Relaxed crystal structures

K2Dy4Cu4S9 (C2/m), relaxed in r2SCAN:
{"group": "C2/m", "cell": {"a": 13.679, "b": 3.932, "c": 15.844, "beta": 109.64}, "sites": [["K", "4i", 0.0283, 0, 0.7688], ["Dy", "4i", 0.2339, 0, 0.6047], ["Dy", "4i", 0.3452, 0, 0.9458], ["Cu", "4i", 0.246, 0, 0.2285], ["Cu", "4i", 0.4312, 0, 0.5389], ["S", "2a", 0, 0, 0], ["S", "4i", 0.1366, 0, 0.4248], ["S", "4i", 0.3003, 0, 0.1038], ["S", "4i", 0.349, 0, 0.7785], ["S", "4i", 0.3906, 0, 0.3733]]}

KCu3S2 (C2/m), relaxed in r2SCANh:
{"group": "C2/m", "cell": {"a": 14.607, "b": 3.889, "c": 8.212, "beta": 113.21}, "sites": [["K", "4i", 0.1336, 0, 0.0431], ["Cu", "4i", 0.0645, 0, 0.409], ["Cu", "4i", 0.311, 0, 0.5788], ["Cu", "4i", 0.4042, 0, 0.3593], ["S", "4i", 0.1942, 0, 0.6887], ["S", "4i", 0.4784, 0, 0.7578]]}

KCu4AsS4 (P21), relaxed in r2SCAN:
{"group": "P2_1", "cell": {"a": 6.498, "b": 6.388, "c": 9.571, "beta": 102.97}, "sites": [["K", "2a", 0.1749, 0, 0.1363], ["Cu", "2a", 0.1347, 0.4907, 0.3889], ["Cu", "2a", 0.2065, 0.143, 0.5462], ["Cu", "2a", 0.4242, 0.1156, 0.8739], ["Cu", "2a", 0.48, 0.8543, 0.514], ["As", "2a", 0.3014, 0.6392, 0.7474], ["S", "2a", 0.0375, 0.4421, 0.6017], ["S", "2a", 0.1138, 0.9059, 0.8082], ["S", "2a", 0.3438, 0.4379, 0.9481], ["S", "2a", 0.4391, 0.622, 0.341]]}

Na2Cu4S3 (C2/m), relaxed in r2SCAN:
{"group": "C2/m", "cell": {"a": 15.959, "b": 3.798, "c": 10.198, "beta": 107.92}, "sites": [["Na", "4i", 0.1688, 0, 0.3423], ["Na", "4i", 0.3122, 0, 0.1573], ["Cu", "4i", 0.0896, 0, 0.0079], ["Cu", "4i", 0.0863, 0, 0.587], ["Cu", "4i", 0.475, 0, 0.8676], ["Cu", "4i", 0.4843, 0, 0.6178], ["S", "4i", 0.0282, 0, 0.7723], ["S", "4i", 0.3354, 0, 0.8859], ["S", "4i", 0.3509, 0, 0.4554]]}
